Relaxed structures from a DFT study of an adatom of O on free-standing monolayer 1T-SnSe2

They can include metastable forms and reference structures, such as a clean host or a free molecule. Learned potentials proposed many of the starting structures, and made any amorphous part.

A slab (OSe72Sn36, charge +2), relaxed in HSE06:
109
Lattice="22.9362 0 0 -11.4681 19.8634 0 0 0 19" pbc="T T F"
Se 11.4 17.733 7.502
Se 20.914 1.209 7.56
Se 15.33 10.933 7.629
Se 11.483 10.979 7.607
Se 9.512 14.314 7.556
Se 13.469 14.286 7.58
Se 7.617 17.682 7.621
Se 13.374 1.099 7.705
Se 17.167 1.123 7.658
Se 11.467 4.405 7.702
Se 15.293 4.418 7.693
Se 19.115 4.452 7.728
Se 5.709 7.698 7.742
Se 9.551 7.7 7.685
Se 13.387 7.693 7.676
Se 17.226 7.724 7.744
Se 3.795 11.023 7.742
Se 7.617 11.002 7.66
Se 5.701 14.337 7.671
Se 3.805 17.654 7.7
Se 9.563 1.097 7.754
Se 0.028 4.405 7.798
Se 3.807 4.379 7.825
Se 7.632 4.404 7.754
Se -1.907 7.739 7.801
Se 1.905 7.716 7.792
Se -0.02 11.043 7.808
Se -3.829 11.075 7.84
Se 1.877 14.338 7.762
Se -0.019 17.641 7.774
Se 5.724 1.1 7.865
Se -1.952 14.35 7.863
Se -3.854 17.621 7.904
Se 2 0.985 7.97
Se -5.771 14.449 7.978
Se -7.561 17.721 8.014
Sn 13.186 16.498 8.845
Sn 22.72 0.18 9.041
Sn 11.4 13.157 9.103
Sn 9.488 16.508 9.115
Sn 19.054 0.016 9.18
Sn 9.524 9.897 9.218
Sn 13.37 9.876 9.219
Sn 15.328 13.013 9.151
Sn 7.612 13.213 9.193
Sn 5.703 16.537 9.233
Sn 11.507 0.003 9.31
Sn 15.288 0 9.258
Sn 9.581 3.333 9.302
Sn 13.385 3.31 9.267
Sn 17.189 3.32 9.258
Sn -1.938 3.391 9.307
Sn -3.824 6.631 9.338
Sn 7.644 6.622 9.292
Sn 11.469 6.611 9.258
Sn 15.294 6.603 9.273
Sn -5.7 9.882 9.34
Sn 1.911 9.934 9.35
Sn 5.719 9.92 9.281
Sn 3.809 13.234 9.292
Sn 1.912 16.549 9.309
Sn 7.744 0.042 9.385
Sn 1.92 3.337 9.429
Sn 5.765 3.344 9.389
Sn 0.006 6.639 9.365
Sn 3.822 6.627 9.354
Sn -1.899 9.934 9.386
Sn 0.005 13.24 9.38
Sn -1.881 16.563 9.414
Sn -3.8 13.241 9.473
Sn 4.003 0.061 9.612
Sn -5.672 16.629 9.632
Se 11.409 15.336 10.611
Se 9.559 12.118 10.741
Se 13.387 12.199 10.722
Se 7.662 15.453 10.749
Se 9.717 18.721 10.691
Se 15.31 2.202 10.824
Se 19.126 2.164 10.796
Se 13.385 5.525 10.829
Se 9.584 5.553 10.85
Se 7.654 8.836 10.833
Se 15.267 8.834 10.831
Se 11.472 8.861 10.798
Se 5.758 12.148 10.823
Se 3.846 15.45 10.847
Se 5.795 18.751 10.797
Se -0.057 2.158 10.851
Se 11.501 2.223 10.854
Se 7.715 2.269 10.921
Se -1.924 5.523 10.917
Se 17.194 5.5 10.858
Se 5.754 5.551 10.913
Se -3.831 8.821 10.935
Se 0.009 8.83 10.937
Se 3.838 8.841 10.897
Se -5.81 12.138 10.922
Se 1.935 12.142 10.909
Se 0.034 15.451 10.935
Se -1.815 18.788 10.937
Se 1.969 18.764 10.861
Se 3.847 2.284 11.029
Se 1.904 5.539 10.952
Se -1.893 12.12 10.983
Se -3.777 15.427 11.07
Se -5.495 18.882 11.083
O -8.688 19.07 11.098
Se -9.25 17.458 11.296
Se -7.501 15.864 11.498

A slab (OSe72Sn36, charge +1, net moment 1 μB), relaxed in HSE06:
109
Lattice="22.9362 0 0 -11.4681 19.8634 0 0 0 19" pbc="T T F"
Se 5.769 1.149 7.731
Se -5.724 14.319 7.718
Se 13.358 14.293 7.729
Se -7.615 17.639 7.716
Se -3.794 17.662 7.719
Se 9.585 1.13 7.754
Se 13.386 1.114 7.802
Se 7.629 4.432 7.834
Se 11.462 4.431 7.812
Se 15.284 4.419 7.82
Se -1.899 7.707 7.835
Se 13.362 7.722 7.812
Se 17.197 7.715 7.801
Se -3.811 11.012 7.774
Se 0.019 11.019 7.82
Se 11.445 11.041 7.833
Se 15.282 10.998 7.753
Se -1.888 14.333 7.756
Se 1.936 14.338 7.82
Se 0.026 17.659 7.774
Se 3.844 17.656 7.835
Se 17.195 1.109 7.851
Se 21.005 1.115 7.93
Se 0.012 4.389 7.912
Se 3.785 4.388 7.906
Se 19.106 4.418 7.851
Se 1.915 7.708 7.877
Se 5.723 7.72 7.881
Se 9.541 7.734 7.852
Se 3.834 11.029 7.865
Se 7.644 11.048 7.881
Se 5.751 14.352 7.877
Se 9.561 14.392 7.904
Se 7.673 17.659 7.911
Se 1.821 1.013 8.061
Se 11.502 17.781 8.06
Sn 3.955 0.008 9.242
Sn 13.439 16.433 9.239
Sn 7.702 0.008 9.273
Sn 11.477 0.001 9.341
Sn -5.73 9.924 9.34
Sn -3.8 13.226 9.305
Sn 15.313 13.19 9.271
Sn -5.685 16.525 9.255
Sn -1.885 16.542 9.306
Sn 15.264 0.004 9.392
Sn 5.739 3.331 9.409
Sn 9.56 3.323 9.365
Sn 13.368 3.319 9.378
Sn 17.175 3.327 9.409
Sn -0.005 6.626 9.438
Sn 7.643 6.628 9.427
Sn 11.46 6.626 9.396
Sn 15.279 6.627 9.378
Sn 19.098 6.643 9.392
Sn -1.905 9.928 9.371
Sn 1.914 9.932 9.421
Sn 5.73 9.935 9.445
Sn 9.549 9.931 9.427
Sn 13.371 9.923 9.363
Sn 0.012 13.236 9.36
Sn 3.824 13.241 9.421
Sn 11.453 13.228 9.407
Sn 1.919 16.55 9.371
Sn 5.728 16.556 9.438
Sn 19.042 0.014 9.463
Sn 1.897 3.317 9.533
Sn 20.978 3.366 9.464
Sn 3.817 6.626 9.456
Sn 7.639 13.245 9.455
Sn 9.544 16.562 9.532
Sn 22.754 0.106 9.647
Se 7.645 2.162 10.902
Se 11.449 2.197 10.922
Se 13.37 5.524 10.946
Se -3.84 8.862 10.934
Se 15.29 8.851 10.921
Se -1.921 12.15 10.91
Se -5.736 12.163 10.875
Se 13.419 12.162 10.901
Se -7.6 15.444 10.856
Se -3.82 15.448 10.853
Se -0.014 15.453 10.911
Se -5.705 18.723 10.857
Se -1.932 18.75 10.876
Se 1.874 18.759 10.935
Se 3.853 2.116 10.971
Se 15.258 2.214 10.955
Se 19.059 2.239 11.005
Se 1.912 5.538 11.04
Se 5.736 5.5 11
Se 9.554 5.505 10.962
Se 17.18 5.544 10.955
Se -1.952 5.577 10.997
Se -0.013 8.843 10.975
Se 3.817 8.835 11.006
Se 7.647 8.828 11
Se 11.479 8.838 10.961
Se 1.897 12.148 10.965
Se 5.726 12.141 11.005
Se 9.574 12.147 10.999
Se 7.629 15.439 11.039
Se 3.804 15.454 10.974
Se 11.563 15.47 10.969
Se 5.663 18.766 10.997
Se -0.087 2.337 11.104
Se 9.401 18.771 11.103
Se -9.011 18.448 11.273
O -10.493 19.299 11.284

A slab (OSe72Sn36, charge +1, net moment 1 μB), relaxed in HSE06:
109
Lattice="22.9362 0 0 -11.4681 19.8634 0 0 0 19" pbc="T T F"
Se 11.406 17.754 7.521
Se 20.909 1.219 7.614
Se 11.476 10.98 7.631
Se 9.521 14.304 7.573
Se 13.465 14.283 7.607
Se 17.173 1.119 7.716
Se 9.549 7.696 7.719
Se 13.399 7.686 7.717
Se 7.622 11.002 7.681
Se 15.347 10.955 7.681
Se 5.692 14.342 7.7
Se 3.807 17.662 7.745
Se 7.589 17.699 7.654
Se 9.576 1.095 7.799
Se 13.376 1.105 7.761
Se 7.625 4.402 7.801
Se 11.478 4.405 7.752
Se 15.288 4.423 7.751
Se 19.124 4.458 7.787
Se 1.9 7.713 7.842
Se 5.71 7.687 7.78
Se 17.226 7.728 7.797
Se 3.783 11.025 7.776
Se 1.879 14.333 7.799
Se -0.022 17.65 7.818
Se 5.725 1.101 7.91
Se 0.015 4.411 7.856
Se 3.815 4.377 7.876
Se -1.903 7.729 7.856
Se -0.013 11.041 7.851
Se -3.834 11.076 7.883
Se -1.948 14.352 7.897
Se -3.836 17.631 7.929
Se 2.012 0.983 8.004
Se -5.754 14.438 7.998
Se -7.575 17.725 8.033
Sn 13.175 16.499 8.857
Sn 22.721 0.18 9.084
Sn 11.398 13.157 9.127
Sn 9.479 16.515 9.136
Sn 19.056 0.014 9.238
Sn 9.526 9.9 9.24
Sn 15.325 13.041 9.212
Sn 7.614 13.219 9.213
Sn 15.289 0.004 9.315
Sn 13.388 3.314 9.324
Sn 17.191 3.321 9.321
Sn 7.645 6.622 9.331
Sn 11.472 6.616 9.298
Sn 15.295 6.608 9.324
Sn 5.721 9.921 9.309
Sn 13.373 9.885 9.252
Sn 3.81 13.235 9.323
Sn 5.702 16.54 9.267
Sn 7.742 0.041 9.423
Sn 11.508 0.006 9.361
Sn 5.764 3.341 9.44
Sn 9.582 3.334 9.352
Sn -1.939 3.39 9.366
Sn -3.825 6.633 9.397
Sn 0.007 6.635 9.422
Sn 3.822 6.623 9.4
Sn -5.703 9.89 9.387
Sn -1.899 9.934 9.435
Sn 1.911 9.932 9.392
Sn 0.005 13.241 9.418
Sn -1.88 16.565 9.448
Sn 1.914 16.552 9.353
Sn 1.919 3.326 9.484
Sn -3.8 13.245 9.503
Sn 3.996 0.058 9.648
Sn -5.67 16.627 9.641
Se 11.417 15.339 10.631
Se 9.687 18.735 10.732
Se 11.464 8.867 10.828
Se 9.559 12.119 10.762
Se 5.757 12.156 10.849
Se 13.356 12.204 10.762
Se 7.651 15.449 10.777
Se 5.791 18.746 10.846
Se -0.069 2.141 10.907
Se 11.507 2.222 10.907
Se 15.297 2.204 10.886
Se 19.133 2.161 10.857
Se 13.384 5.531 10.878
Se 17.186 5.515 10.917
Se 9.578 5.566 10.893
Se 3.836 8.841 10.935
Se 7.664 8.838 10.862
Se 15.271 8.837 10.877
Se 1.939 12.143 10.945
Se 3.855 15.445 10.884
Se 1.961 18.771 10.914
Se 7.709 2.263 10.967
Se -1.922 5.523 10.976
Se 1.904 5.544 11.005
Se 5.76 5.552 10.957
Se -3.842 8.827 10.987
Se 0.019 8.829 10.987
Se -1.898 12.134 11.023
Se -5.804 12.15 10.966
Se 0.027 15.453 10.975
Se -1.819 18.787 10.979
Se 3.865 2.271 11.081
Se -3.768 15.429 11.095
Se -5.507 18.877 11.114
O -8.683 19.053 11.138
Se -9.259 17.442 11.314
Se -7.526 15.816 11.479

A slab (OSe72Sn36), relaxed in HSE06:
109
Lattice="22.9362 0 0 -11.4681 19.8634 0 0 0 19" pbc="T T F"
Se 15.308 11.015 7.741
Se -5.707 14.331 7.732
Se 13.398 14.324 7.746
Se -7.617 17.651 7.746
Se -3.797 17.652 7.74
Se 1.895 1.108 7.841
Se 5.732 1.115 7.766
Se 9.554 1.112 7.764
Se 13.372 1.108 7.808
Se 3.794 4.41 7.834
Se 7.629 4.424 7.788
Se 11.457 4.421 7.781
Se 15.283 4.419 7.808
Se -1.901 7.7 7.832
Se 1.903 7.712 7.84
Se 5.72 7.733 7.82
Se 9.54 7.734 7.788
Se 13.371 7.723 7.764
Se 17.218 7.707 7.785
Se -3.797 11.015 7.768
Se 0.019 11.025 7.81
Se 3.83 11.049 7.84
Se 11.457 11.031 7.766
Se 7.635 11.062 7.834
Se -1.881 14.335 7.768
Se 1.938 14.349 7.832
Se 9.545 14.358 7.841
Se 11.511 17.632 7.839
Se 0.024 17.652 7.785
Se 17.185 1.114 7.911
Se -0.031 4.375 7.906
Se 19.134 4.391 7.883
Se 5.753 14.393 7.907
Se 3.853 17.651 7.883
Se 20.96 1.018 8.108
Se 7.687 17.756 8.108
Sn 11.442 0.001 9.344
Sn 9.542 3.317 9.341
Sn 11.455 6.631 9.341
Sn 15.277 6.644 9.344
Sn -5.724 9.924 9.321
Sn 13.388 9.929 9.314
Sn -7.62 13.223 9.292
Sn -3.806 13.233 9.31
Sn 11.505 13.212 9.334
Sn -9.502 16.522 9.322
Sn -5.704 16.541 9.292
Sn -1.899 16.548 9.321
Sn -7.6 19.847 9.334
Sn -3.815 19.858 9.314
Sn 15.219 0.011 9.429
Sn 1.906 3.309 9.442
Sn 5.729 3.313 9.359
Sn 13.351 3.327 9.366
Sn 17.157 3.367 9.429
Sn -0.003 6.614 9.42
Sn 3.82 6.62 9.394
Sn 7.637 6.626 9.363
Sn 19.109 6.619 9.393
Sn -1.903 9.925 9.363
Sn 1.915 9.93 9.391
Sn 5.734 9.935 9.394
Sn 9.553 9.936 9.359
Sn 0.01 13.239 9.363
Sn 3.828 13.248 9.421
Sn 7.645 13.248 9.443
Sn 9.627 16.479 9.445
Sn 1.911 16.558 9.393
Sn -11.369 19.84 9.445
Sn 21.006 3.305 9.537
Sn 5.73 16.572 9.537
Sn 18.936 0.103 9.645
Se 3.847 2.179 10.933
Se 7.641 2.197 10.896
Se 11.433 2.215 10.909
Se 5.739 5.512 10.934
Se 9.55 5.522 10.909
Se 13.355 5.545 10.909
Se -3.829 8.842 10.921
Se 7.653 8.827 10.934
Se 11.475 8.838 10.896
Se 15.285 8.848 10.89
Se -5.721 12.134 10.87
Se -1.916 12.141 10.907
Se 9.593 12.132 10.933
Se 13.415 12.112 10.878
Se -7.595 15.421 10.864
Se -3.812 15.441 10.87
Se -0.015 15.448 10.921
Se 11.59 15.357 10.942
Se -9.416 18.701 10.941
Se -5.693 18.743 10.877
Se -1.931 18.755 10.89
Se 0.029 2.192 11.044
Se 15.218 2.249 10.965
Se 1.923 5.524 10.982
Se -1.918 5.554 11.01
Se 17.15 5.586 10.953
Se -0.002 8.838 10.953
Se 3.824 8.827 10.955
Se 1.902 12.136 10.953
Se 5.734 12.126 10.982
Se 3.788 15.437 11.011
Se 7.674 15.432 11.044
Se 1.826 18.771 10.953
Se 18.988 2.368 11.087
Se 5.532 18.788 11.087
Se 10.067 18.466 11.237
O 8.567 19.333 11.268

A slab (OSe72Sn36, charge +2), relaxed in r2SCAN+rVV10:
109
Lattice="22.8928 0 0 -11.4464 19.8258 0 0 0 19" pbc="T T F"
Se 11.355 17.717 7.54
Se 11.458 10.947 7.647
Se 13.441 14.247 7.606
Se 9.489 14.29 7.6
Se 20.878 1.211 7.652
Se 9.533 7.677 7.742
Se 13.37 7.677 7.743
Se 15.307 10.936 7.706
Se 7.596 10.98 7.711
Se 5.683 14.315 7.736
Se 7.59 17.656 7.694
Se 9.557 1.099 7.824
Se 13.357 1.1 7.794
Se 17.14 1.124 7.755
Se 7.623 4.393 7.82
Se 11.455 4.394 7.778
Se 15.272 4.409 7.784
Se 19.081 4.446 7.825
Se 5.696 7.681 7.807
Se 17.198 7.713 7.829
Se 3.782 11.002 7.811
Se 1.874 14.315 7.837
Se -0.012 17.615 7.848
Se 3.795 17.628 7.785
Se 5.726 1.106 7.906
Se 0.026 4.401 7.885
Se 3.802 4.377 7.892
Se -1.903 7.722 7.891
Se 1.897 7.701 7.874
Se -3.817 11.05 7.909
Se -0.021 11.021 7.886
Se -1.937 14.325 7.919
Se -3.834 17.599 7.938
Se 1.996 1.004 8.005
Se -5.743 14.411 7.993
Se -7.555 17.69 8.016
Sn 13.154 16.466 8.862
Sn 22.696 0.167 9.123
Sn 15.291 13.036 9.237
Sn 11.376 13.125 9.151
Sn 9.464 16.476 9.183
Sn 19.026 0.015 9.287
Sn 11.45 6.601 9.336
Sn 9.507 9.876 9.278
Sn 13.347 9.865 9.286
Sn 7.596 13.187 9.259
Sn 5.691 16.506 9.323
Sn 11.486 0.006 9.405
Sn 15.262 0.003 9.366
Sn 9.565 3.326 9.388
Sn 13.363 3.307 9.368
Sn 17.161 3.315 9.37
Sn -1.929 3.378 9.413
Sn -3.817 6.623 9.446
Sn 3.817 6.615 9.443
Sn 7.631 6.608 9.369
Sn 15.267 6.597 9.368
Sn -5.697 9.879 9.426
Sn 1.907 9.915 9.443
Sn 5.708 9.9 9.356
Sn 3.801 13.209 9.376
Sn 1.908 16.52 9.405
Sn 7.725 0.04 9.452
Sn 1.923 3.331 9.513
Sn 5.756 3.337 9.465
Sn 0.007 6.627 9.471
Sn -1.896 9.919 9.484
Sn -3.792 13.222 9.535
Sn 0.005 13.218 9.467
Sn -1.879 16.534 9.484
Sn 3.988 0.063 9.635
Sn -5.667 16.587 9.641
Se 11.391 15.302 10.671
Se 9.542 12.098 10.811
Se 13.343 12.18 10.799
Se 7.654 15.416 10.838
Se 9.71 18.67 10.789
Se 15.282 2.201 10.947
Se 19.095 2.157 10.921
Se 9.566 5.545 10.945
Se 13.356 5.523 10.935
Se 7.644 8.823 10.917
Se 15.231 8.829 10.93
Se 11.449 8.852 10.879
Se 5.751 12.124 10.912
Se 5.789 18.709 10.913
Se -0.035 2.13 10.954
Se 11.476 2.222 10.964
Se 7.694 2.255 11.012
Se -1.916 5.509 11.038
Se 5.748 5.538 11.008
Se 17.16 5.497 10.979
Se -3.831 8.819 11.045
Se 3.836 8.825 10.997
Se -5.806 12.149 11.011
Se 1.932 12.122 11.012
Se 0.027 15.425 11.035
Se 3.841 15.419 10.952
Se 1.962 18.728 10.976
Se -1.826 18.752 11.03
Se 3.845 2.262 11.107
Se 1.907 5.523 11.06
Se 0.01 8.818 11.051
Se -1.897 12.11 11.08
Se -3.784 15.41 11.134
Se -5.515 18.823 11.133
O -8.696 19.047 11.136
Se -9.272 17.428 11.318
Se -7.535 15.758 11.46

A slab (OSe72Sn36, charge +2), relaxed in rev-vdW-DF2:
109
Lattice="23.0873 0 0 -11.5437 19.9942 0 0 0 19" pbc="T T F"
Se 11.432 17.869 7.517
Se 13.562 14.348 7.617
Se 9.564 14.404 7.616
Se 21.047 1.228 7.658
Se 11.558 11.032 7.677
Se 7.66 11.068 7.736
Se 7.646 17.807 7.703
Se 9.638 1.108 7.839
Se 13.469 1.112 7.814
Se 17.279 1.138 7.771
Se 7.686 4.429 7.841
Se 11.553 4.434 7.802
Se 15.4 4.455 7.812
Se 19.239 4.493 7.85
Se 5.742 7.743 7.831
Se 9.614 7.74 7.771
Se 13.485 7.748 7.782
Se 15.438 11.05 7.769
Se 3.812 11.093 7.837
Se 5.73 14.433 7.756
Se 3.824 17.776 7.804
Se 5.772 1.114 7.92
Se 0.025 4.442 7.902
Se 3.832 4.412 7.911
Se -1.923 7.791 7.925
Se 1.91 7.766 7.898
Se 17.34 7.789 7.872
Se -0.025 11.112 7.918
Se 1.888 14.434 7.862
Se -0.014 17.762 7.869
Se 2.019 1.007 8.017
Se -3.853 11.142 7.955
Se -1.954 14.441 7.951
Se -5.78 14.52 8.022
Se -3.863 17.742 7.956
Se -7.6 17.844 8.019
Sn 13.265 16.612 8.834
Sn 22.884 0.167 9.139
Sn 11.472 13.235 9.191
Sn 9.544 16.617 9.208
Sn 19.185 0.016 9.318
Sn 9.586 9.959 9.33
Sn 15.417 13.178 9.332
Sn 7.66 13.298 9.304
Sn 11.583 0.006 9.446
Sn 15.391 0.003 9.407
Sn 13.476 3.336 9.415
Sn 17.305 3.345 9.415
Sn 9.645 3.353 9.43
Sn 7.693 6.662 9.416
Sn 11.547 6.659 9.39
Sn 15.395 6.656 9.431
Sn 5.756 9.983 9.404
Sn 13.463 9.955 9.353
Sn 3.834 13.32 9.424
Sn 5.738 16.646 9.364
Sn 7.79 0.035 9.487
Sn -1.948 3.41 9.452
Sn 5.802 3.361 9.507
Sn -3.853 6.683 9.505
Sn 0.005 6.682 9.52
Sn 3.847 6.669 9.488
Sn -5.752 9.97 9.5
Sn -1.913 10.002 9.547
Sn 1.922 9.998 9.494
Sn 0.006 13.328 9.522
Sn -1.894 16.671 9.532
Sn 1.924 16.659 9.45
Sn 1.934 3.357 9.552
Sn -3.822 13.331 9.6
Sn 4.023 0.058 9.675
Sn -5.709 16.716 9.681
Se 11.485 15.437 10.722
Se 9.807 18.825 10.836
Se 9.622 12.204 10.881
Se 13.438 12.285 10.886
Se 7.722 15.553 10.898
Se -0.041 2.143 11.006
Se 11.57 2.238 11.031
Se 15.41 2.217 11.015
Se 19.258 2.171 10.983
Se 9.642 5.587 11.016
Se 13.465 5.566 11.014
Se 7.705 8.894 10.991
Se 11.54 8.927 10.961
Se 15.357 8.901 11.024
Se 5.801 12.227 10.982
Se 3.873 15.55 11.02
Se 1.978 18.888 11.043
Se 5.842 18.869 10.975
Se 7.755 2.266 11.075
Se 17.305 5.538 11.058
Se -1.933 5.553 11.11
Se 1.924 5.566 11.128
Se 5.793 5.578 11.077
Se -3.864 8.895 11.135
Se 0.014 8.888 11.129
Se 3.869 8.897 11.068
Se 1.952 12.223 11.086
Se -5.852 12.262 11.114
Se 0.029 15.558 11.108
Se -1.844 18.913 11.095
Se 3.869 2.271 11.172
Se -1.906 12.212 11.166
Se -3.813 15.543 11.211
Se -5.563 18.974 11.196
O -8.765 19.178 11.205
Se -9.363 17.541 11.335
Se -7.608 15.828 11.483

A slab (OSe72Sn36, charge +1, net moment 1 μB), relaxed in rev-vdW-DF2:
109
Lattice="23.0873 0 0 -11.5437 19.9942 0 0 0 19" pbc="T T F"
Se 1.928 1.142 7.744
Se 5.795 1.138 7.721
Se 11.532 11.074 7.722
Se 15.405 11.077 7.73
Se -5.743 14.423 7.705
Se 9.595 14.418 7.742
Se 13.489 14.412 7.686
Se 11.597 17.741 7.728
Se -7.661 17.767 7.685
Se -3.815 17.775 7.729
Se 9.631 1.123 7.772
Se 13.461 1.116 7.832
Se 11.539 4.446 7.797
Se 15.384 4.446 7.833
Se 3.83 4.454 7.802
Se 7.694 4.458 7.781
Se -1.92 7.749 7.84
Se 17.329 7.746 7.803
Se 1.91 7.765 7.842
Se 5.76 7.782 7.815
Se 9.606 7.769 7.781
Se 13.462 7.759 7.773
Se -3.826 11.084 7.767
Se 0.017 11.098 7.815
Se 3.849 11.125 7.841
Se 7.676 11.117 7.802
Se -1.893 14.433 7.767
Se 1.949 14.449 7.839
Se 0.032 17.776 7.801
Se 17.283 1.129 7.911
Se -0.046 4.414 7.886
Se 19.256 4.411 7.895
Se 5.774 14.494 7.884
Se 3.884 17.774 7.893
Se 21.076 1.033 8.052
Se 7.72 17.887 8.051
Sn 7.703 -0.002 9.341
Sn 13.472 9.991 9.341
Sn -7.67 13.311 9.3
Sn -3.835 13.322 9.338
Sn 11.573 13.288 9.284
Sn -9.561 16.628 9.285
Sn -5.743 16.648 9.299
Sn 9.688 16.571 9.333
Sn -11.434 19.978 9.336
Sn -7.645 19.989 9.283
Sn 11.519 0.002 9.407
Sn 1.926 3.339 9.424
Sn 5.771 3.34 9.37
Sn 9.608 3.339 9.394
Sn 13.443 3.347 9.43
Sn 3.843 6.669 9.425
Sn 7.685 6.67 9.404
Sn 11.532 6.671 9.394
Sn 15.377 6.685 9.408
Sn 19.237 6.663 9.449
Sn -5.763 9.99 9.362
Sn -1.92 9.993 9.406
Sn 1.922 9.998 9.438
Sn 5.766 9.998 9.425
Sn 9.612 9.993 9.37
Sn 0.005 13.327 9.405
Sn 7.69 13.322 9.423
Sn -1.913 16.657 9.362
Sn 1.924 16.664 9.447
Sn 15.321 0.013 9.487
Sn 17.269 3.386 9.488
Sn -0.004 6.664 9.466
Sn 3.847 13.334 9.465
Sn 19.057 0.107 9.648
Sn 21.15 3.33 9.569
Sn 5.766 16.675 9.566
Se -5.773 12.224 10.937
Se 13.476 12.228 10.917
Se -7.667 15.534 10.895
Se -3.854 15.549 10.936
Se 11.635 15.496 10.936
Se -9.523 18.831 10.936
Se -5.776 18.871 10.916
Se 3.86 2.172 10.957
Se 7.677 2.208 10.967
Se 11.508 2.229 11.009
Se 1.935 5.537 11.044
Se 5.768 5.54 11.004
Se 9.606 5.561 10.996
Se 13.443 5.581 11.01
Se -3.86 8.905 11.009
Se -0.007 8.898 11.039
Se 3.85 8.885 11.034
Se 7.706 8.896 11.004
Se 11.545 8.909 10.967
Se 15.377 8.924 10.974
Se -1.939 12.227 10.987
Se 1.91 12.219 11.038
Se 5.791 12.217 11.043
Se 9.668 12.233 10.956
Se -0.023 15.552 11.008
Se -1.963 18.877 10.973
Se 0.044 2.156 11.055
Se 15.33 2.257 11.068
Se -1.923 5.583 11.096
Se 17.272 5.619 11.052
Se 3.823 15.536 11.094
Se 7.775 15.546 11.052
Se 1.846 18.887 11.051
Se 19.142 2.354 11.166
Se 5.609 18.901 11.164
Se 10.172 18.566 11.256
O 8.655 19.444 11.315

A slab (OSe72Sn36), relaxed in rev-vdW-DF2:
109
Lattice="23.0873 0 0 -11.5437 19.9942 0 0 0 19" pbc="T T F"
Se 9.615 1.123 7.724
Se 13.458 1.118 7.716
Se 17.3 1.115 7.746
Se 11.522 4.455 7.736
Se 15.374 4.453 7.721
Se 19.228 4.454 7.744
Se -1.907 7.763 7.74
Se 13.446 7.789 7.736
Se 17.304 7.781 7.713
Se -3.83 11.094 7.709
Se 0.021 11.093 7.737
Se 15.378 11.107 7.723
Se -5.751 14.42 7.717
Se -1.902 14.428 7.711
Se 1.948 14.431 7.739
Se -3.819 17.765 7.718
Se 0.022 17.765 7.711
Se 3.867 17.765 7.743
Se 5.757 1.117 7.791
Se 21.141 1.124 7.838
Se 0.024 4.423 7.827
Se 7.665 4.44 7.785
Se 1.931 7.756 7.788
Se 5.758 7.766 7.793
Se 9.6 7.787 7.771
Se 3.86 11.102 7.771
Se 7.697 11.125 7.794
Se 11.53 11.136 7.785
Se 5.792 14.445 7.79
Se 13.454 14.45 7.791
Se -7.643 17.742 7.789
Se 7.725 17.762 7.829
Se 3.816 4.407 7.854
Se 9.635 14.486 7.855
Se 1.856 1.026 8.045
Se 11.583 17.874 8.046
Sn 15.363 0.002 9.329
Sn 9.612 3.336 9.348
Sn 13.45 3.341 9.324
Sn 17.285 3.35 9.337
Sn -3.864 6.689 9.326
Sn 11.532 6.671 9.349
Sn 15.375 6.676 9.323
Sn -5.765 9.995 9.311
Sn -1.916 9.99 9.325
Sn 13.46 10.002 9.347
Sn -7.661 13.299 9.332
Sn -3.825 13.311 9.309
Sn 0.013 13.322 9.324
Sn -5.719 16.632 9.33
Sn -1.897 16.652 9.31
Sn 1.934 16.659 9.328
Sn -3.804 19.979 9.333
Sn 0.005 19.99 9.313
Sn 19.165 0.014 9.4
Sn 5.764 3.332 9.43
Sn 21.114 3.39 9.399
Sn -0.007 6.662 9.384
Sn 3.842 6.659 9.411
Sn 7.689 6.666 9.383
Sn 1.929 9.992 9.364
Sn 5.772 9.997 9.385
Sn 9.615 10.003 9.383
Sn 3.855 13.328 9.366
Sn 7.697 13.338 9.413
Sn 11.54 13.337 9.43
Sn -9.552 16.586 9.421
Sn 5.771 16.669 9.387
Sn -7.596 19.973 9.421
Sn 1.904 3.327 9.518
Sn 9.615 16.682 9.519
Sn 22.904 0.107 9.604
Se 11.539 2.217 10.924
Se 15.358 2.233 10.925
Se 13.461 5.559 10.929
Se 17.29 5.578 10.924
Se -3.858 8.9 10.923
Se 15.394 8.894 10.923
Se -5.747 12.188 10.92
Se -1.913 12.21 10.92
Se -3.805 15.526 10.917
Se 0.012 15.545 10.921
Se -1.885 18.878 10.921
Se 1.907 18.885 10.925
Se 7.715 2.197 10.962
Se 19.164 2.266 10.973
Se -1.982 5.616 10.972
Se 1.915 5.588 11.036
Se 5.781 5.559 11.008
Se 9.623 5.551 10.96
Se -0.009 8.896 10.957
Se 3.845 8.895 10.986
Se 7.695 8.887 10.984
Se 11.549 8.885 10.96
Se 1.92 12.221 10.951
Se 5.763 12.217 10.987
Se 9.62 12.208 11.009
Se 13.499 12.214 10.962
Se -7.579 15.463 10.977
Se 7.662 15.542 11.038
Se 3.835 15.554 10.959
Se -5.636 18.826 10.977
Se 5.69 18.904 10.975
Se 3.868 2.207 11.064
Se -0.13 2.377 11.097
Se 11.566 15.541 11.065
Se 9.422 18.918 11.098
Se -9.105 18.587 11.258
O -10.627 19.469 11.291
